Relaxed point defects in HgTl2O (R3m)

Each is one defect in a periodic cell, named by the atoms that it adds and removes. Nearby atoms may have rearranged, and its site needn't be the most stable one. Unless it was free, the lattice is the bulk crystal's, which may come from another functional.

One Tl vacancy (Hg12O12Tl23, charge -1), relaxed in r2SCAN:
47
Lattice="3.5296 -4.0756 -9.3064 -7.0591 2.0378 -9.3064 10.5887 6.1134 0" pbc="T T T"
Tl 3.532 0.012 -15.455
Tl 0.046 0.053 -15.535
Tl 1.777 3.09 -15.461
Tl -3.552 -0.059 -15.433
Tl 5.325 3.094 -15.436
Tl 8.754 3.093 -15.431
O -1.602 -0.922 -14.086
O 7.061 1.84 -14.112
O 5.104 5.198 -14.084
O 3.536 2.028 -13.958
O 0.033 2.053 -13.974
O 1.794 -1.019 -13.945
Tl -0.104 -2.028 -12.473
Tl -5.275 0.908 -12.454
Tl -1.788 0.924 -12.474
Tl 5.366 1.054 -12.489
Tl 8.737 1.071 -12.472
Tl 3.615 4.083 -12.456
Tl 1.769 1.008 -12.438
Tl -0.003 4.052 -12.433
Hg -1.793 -0.977 -9.39
Hg 3.61 2.025 -9.392
Hg -1.64 5.049 -9.357
Hg 1.775 -1.006 -9.253
Hg 5.242 -1.002 -9.293
Hg -6.973 2.002 -9.299
Hg 0.022 2.035 -9.316
Hg 7.049 1.961 -9.284
Hg -3.564 2.097 -9.305
Hg 10.536 2.098 -9.3
Hg 1.843 5.091 -9.268
Hg 5.451 5.089 -9.306
Tl 3.505 3.986 -6.231
Tl 10.49 4.127 -6.209
Tl -1.809 1.05 -6.148
Tl 1.721 0.993 -6.149
Tl 5.273 0.996 -6.148
Tl 7.007 4.079 -6.145
O 3.52 -0.027 -4.669
O 1.751 3.006 -4.654
O 7.048 6.104 -4.664
O -0.03 0.01 -4.623
O 5.304 3.024 -4.629
O 8.785 3.07 -4.629
Tl -0.019 2.017 -3.115
Tl 3.515 2.001 -3.132
Tl 8.792 5.089 -3.115

One interstitial Hg atom (Hg13O12Tl24, charge +2), loosely relaxed in r2SCAN:
49
Lattice="3.5296 -4.0756 -9.3064 -7.0591 2.0378 -9.3064 10.5887 6.1134 0" pbc="T T T"
Tl -3.55 -0.037 -15.466
Tl -0.039 -0.016 -15.454
Tl 3.515 -0.002 -15.458
Tl 1.733 3.031 -15.452
Tl 8.767 3.002 -15.434
Tl 5.265 3.061 -15.406
O 1.765 -1.047 -13.985
O -0.011 2.045 -13.983
O -1.794 -1.129 -13.916
O 3.512 2.045 -13.937
O 5.344 5.058 -13.859
O 7.057 2.085 -13.796
Tl 0.023 -2.131 -12.47
Tl -1.772 0.982 -12.428
Tl 1.724 0.992 -12.417
Tl 5.242 0.984 -12.377
Tl 3.507 4.042 -12.422
Tl 7.075 4.086 -12.443
Hg 4.717 6.058 -9.367
Hg 3.228 -3.678 -9.283
Hg -1.109 -1.101 -9.298
Hg 5.4 -1.033 -9.314
Hg 2.099 -0.828 -9.3
Hg 7.457 1.314 -9.26
Hg -0.156 1.993 -9.278
Hg -3.495 2.141 -9.274
Hg 3.359 2.231 -9.259
Hg 6.65 4.042 -9.287
Hg -1.445 4.929 -9.304
Hg 1.735 5.135 -9.28
Hg 10.703 1.949 -9.216
Tl -1.775 1.004 -6.198
Tl 1.737 1.027 -6.184
Tl 5.263 1.032 -6.191
Tl 7.021 4.039 -6.129
Tl 3.495 4.121 -6.115
Tl 10.591 4.077 -6.145
O 8.802 3.057 -4.759
O 3.52 -0.054 -4.691
O 5.351 3.097 -4.656
O 7.038 6.019 -4.728
O 0.005 -0.039 -4.633
O 1.794 3.039 -4.619
Tl 1.791 -1.008 -3.173
Tl 8.836 5.03 -3.154
Tl -0.021 2.012 -3.149
Tl 3.515 2.001 -3.141
Tl 7.048 2.01 -3.137
Tl 5.324 5.079 -3.118

One interstitial O atom (Hg12O13Tl24, charge -2), loosely relaxed in r2SCAN:
49
Lattice="3.5296 -4.0756 -9.3064 -7.0591 2.0378 -9.3064 10.5887 6.1134 0" pbc="T T T"
Tl -0.04 -0.182 -15.647
Tl 5.124 3.115 -15.561
Tl 3.467 0.049 -15.467
O 0.026 1.695 -14.255
O 6.82 2.158 -14.226
O 5.257 5.143 -14.056
O -1.829 -1.114 -14.002
O 1.793 -1.13 -14.035
O 3.475 2.034 -13.908
Tl -1.734 0.99 -12.567
Tl 0.012 -2.063 -12.464
Tl 1.686 0.991 -12.48
Tl 5.336 1.011 -12.529
Tl 7.032 4.018 -12.528
Tl 3.541 4.071 -12.419
Tl 0.036 3.991 -12.164
Tl 8.858 0.993 -12.133
Hg 1.795 -1.023 -9.365
Hg -1.592 -0.915 -9.369
Hg -3.621 1.904 -9.429
Hg 3.72 2.053 -9.386
Hg 5.196 -0.963 -9.321
Hg 5.389 5.015 -9.302
Hg 3.654 8.056 -9.294
Hg 8.612 -0.808 -9.171
Hg 7.232 2.229 -9.181
Hg 10.661 2.178 -9.241
Hg -0.376 2.339 -9.186
Hg 1.816 5.005 -9.048
Tl 1.883 1.122 -6.375
Tl 3.496 -2.053 -6.217
Tl -1.802 0.929 -6.157
Tl 3.586 4.097 -6.2
Tl 10.468 4.097 -6.155
Tl 5.282 7.059 -6.156
Tl 5.36 1.078 -6.147
Tl 8.787 1.059 -6.112
Tl 7.024 4.05 -5.858
O 0.292 0.151 -4.949
O 3.615 -0.024 -4.788
O 1.801 3.114 -4.812
O 8.855 3.072 -4.467
O 7.057 6.081 -4.489
O 5.343 2.999 -4.383
Tl 1.749 -0.996 -3.274
Tl 0.032 1.967 -3.258
Tl 3.493 1.995 -3.164
Tl 8.867 5.108 -2.828
O 7.146 3.979 -1.774

Hg in place of one Tl atom (Hg13O12Tl23, charge -1), loosely relaxed in r2SCAN:
48
Lattice="3.5296 -4.0756 -9.3064 -7.0591 2.0378 -9.3064 10.5887 6.1134 0" pbc="T T T"
Tl 0.009 -0.013 -15.466
Tl -3.529 -0.003 -15.418
Tl 3.55 0.008 -15.418
Tl 5.341 3.034 -15.423
O -1.75 -1.008 -13.963
O 1.792 -0.985 -13.97
O 0.045 2.003 -13.991
O 3.596 2.01 -13.916
O 7.103 2.041 -13.914
O 5.395 5.058 -13.878
Tl -1.745 1.015 -12.452
Tl 0.047 -1.975 -12.387
Tl -5.272 0.98 -12.397
Tl 1.804 1.028 -12.435
Tl 5.352 1 -12.388
Tl 7.159 4.027 -12.423
Tl 3.653 4.006 -12.325
Hg 3.325 -3.646 -9.391
Hg -0.029 2.08 -9.418
Hg 1.994 -0.893 -9.253
Hg 7.447 1.408 -9.26
Hg -3.51 1.742 -9.307
Hg 10.612 2.063 -9.338
Hg -1.805 4.87 -9.254
Hg 3.49 2.207 -9.22
Hg 1.187 5.121 -9.246
Hg -1.088 -0.987 -9.095
Hg 5.254 -0.989 -9.137
Hg 4.16 5.689 -9.105
Hg 6.676 4.264 -8.982
Tl -1.802 0.954 -6.098
Tl 1.764 1.015 -6.119
Tl 5.307 1.097 -6.131
Tl 8.84 1.107 -6.086
Tl 3.601 4.046 -6.076
Tl 5.398 7.066 -6.109
Tl 10.548 4.013 -6.037
O 0.034 -0.021 -4.614
O 3.528 -0.026 -4.617
O 1.771 3.05 -4.611
O 5.146 2.922 -4.536
O 9.022 2.932 -4.456
O 7.1 6.282 -4.506
Tl 7.071 2.016 -3.157
Tl 5.408 5.011 -3.178
Tl -0.002 2.042 -3.141
Tl 8.833 5.06 -3.109
Tl 3.479 1.983 -3.043

Tl in place of one Hg atom (Hg11O12Tl25, charge +1), relaxed in r2SCAN:
48
Lattice="3.5296 -4.0756 -9.3064 -7.0591 2.0378 -9.3064 10.5887 6.1134 0" pbc="T T T"
Tl -3.544 0.013 -15.459
Tl 0.002 0.006 -15.454
Tl 3.527 0.011 -15.487
Tl 1.749 3.061 -15.459
Tl 5.286 3.06 -15.461
Tl 8.796 3.058 -15.494
O -1.776 -1.026 -13.988
O 1.807 -1.039 -13.952
O 3.572 2.041 -13.987
O 7.069 2.032 -13.962
O 5.305 5.121 -13.956
O 0.016 2.023 -13.946
Tl -0.01 -2.065 -12.485
Tl -1.756 0.981 -12.418
Tl 1.783 0.999 -12.444
Tl 5.304 1.003 -12.428
Tl 7.059 4.045 -12.44
Tl -0.003 4.059 -12.426
Tl 3.533 4.051 -12.43
Tl 3.325 -3.686 -9.408
Hg 7.172 2.052 -9.356
Hg -1.841 -0.964 -9.282
Hg 1.534 -0.904 -9.336
Hg 5.502 -0.945 -9.278
Hg 0.025 1.996 -9.307
Hg 3.639 2.016 -9.286
Hg -3.486 2.05 -9.347
Hg 10.48 2.124 -9.316
Hg -1.712 5.042 -9.26
Hg 1.872 4.963 -9.325
Hg 5.416 5.02 -9.328
Tl 1.772 1.019 -6.203
Tl 5.285 1.006 -6.167
Tl -1.774 1.05 -6.207
Tl 3.514 4.076 -6.16
Tl 7.033 4.059 -6.188
Tl 10.567 4.086 -6.18
O 0.002 0.003 -4.72
O 5.292 3.027 -4.683
O 7.066 6.107 -4.732
O 3.521 -0.073 -4.641
O 1.743 3.019 -4.645
O 8.826 3.081 -4.647
Tl 0.003 2.023 -3.214
Tl 5.307 5.062 -3.17
Tl 8.818 5.082 -3.197
Tl 1.736 -1.028 -3.143
Tl 3.546 2.01 -3.136
